Relaxed crystal structures

Ba3ZnTiWO9 (P63mc), relaxed in r2SCANh:
{"group": "P6_3mc", "cell": {"a": 5.8, "c": 14.161}, "sites": [["Ba", "2a", 0, 0, 0], ["Ba", "2b", "1/3", "2/3", 0.147], ["Ba", "2b", "1/3", "2/3", 0.838], ["Zn", "2a", 0, 0, 0.2409], ["Ti", "2b", "1/3", "2/3", 0.602], ["W", "2b", "1/3", "2/3", 0.4014], ["O", "6c", 0.172, 0.828, 0.662], ["O", "6c", 0.1743, 0.8257, 0.3331], ["O", "6c", 0.4818, 0.5182, 0.4925]]}

Ba3ZnO4 (R-3c), relaxed in r2SCANh:
{"group": "R-3c", "cell": {"a": 7.894, "c": 16.497}, "sites": [["Ba", "18e", 0.412, 0, 0.25], ["Zn", "6a", 0, 0, 0.25], ["O", "6b", 0, 0, 0], ["O", "18e", 0.7626, 0, 0.25]]}

Ba3ZnO4 (Pnma), relaxed in r2SCANh:
{"group": "Pnma", "cell": {"a": 7.788, "b": 9.255, "c": 7.863}, "sites": [["Ba", "8d", 0.0241, 0.5429, 0.7272], ["Ba", "4c", 0.1893, 0.25, 0.927], ["Zn", "4c", 0.2285, 0.25, 0.4967], ["O", "8d", 0.306, 0.4508, 0.5282], ["O", "4c", 0.9992, 0.25, 0.6088], ["O", "4c", 0.2083, 0.25, 0.2416]]}

BaZnO2 (P3121), relaxed in r2SCANh:
{"group": "P3_121", "cell": {"a": 5.872, "c": 6.715}, "sites": [["Ba", "3a", 0.3458, 0, "1/3"], ["Zn", "3b", 0.4175, 0, "5/6"], ["O", "6c", 0.1273, 0.7035, 0.9591]]}

Ba3W2O9 (R-3c), relaxed in r2SCANh:
{"group": "R-3c", "cell": {"a": 10.143, "c": 13.977}, "sites": [["Ba", "18e", 0.329, 0, 0.25], ["W", "12c", 0, 0, 0.145], ["O", "18e", 0.8553, 0, 0.25], ["O", "36f", -0.0014, 0.1601, 0.0899]]}

ZnTiO3 (R-3), relaxed in r2SCANh:
{"group": "R-3", "cell": {"a": 5.058, "c": 13.854}, "sites": [["Zn", "6c", 0, 0, 0.1393], ["Ti", "6c", 0, 0, 0.354], ["O", "18f", 0.0162, 0.3706, 0.9211]]}

BaTi4O9 (Pmmn), relaxed in r2SCANh:
{"group": "Pmmn", "origin": 2, "cell": {"a": 3.776, "b": 14.535, "c": 6.303}, "sites": [["Ba", "2a", 0.25, 0.25, 0.2118], ["Ti", "4e", 0.25, 0.5378, 0.6953], ["Ti", "4e", 0.25, 0.6284, 0.2482], ["O", "2b", 0.25, 0.75, 0.1606], ["O", "4e", 0.25, 0.0102, 0.3483], ["O", "4e", 0.25, 0.0994, 0.7592], ["O", "4e", 0.25, 0.5954, 0.938], ["O", "4e", 0.25, 0.6508, 0.5431]]}

ZnTiO3 (R3c), relaxed in r2SCANh:
{"group": "R3c", "cell": {"a": 5.071, "c": 13.705}, "sites": [["Zn", "6a", 0, 0, 0.283], ["Ti", "6a", 0, 0, 0.0035], ["O", "18b", 0.0436, 0.3433, 0.0662]]}
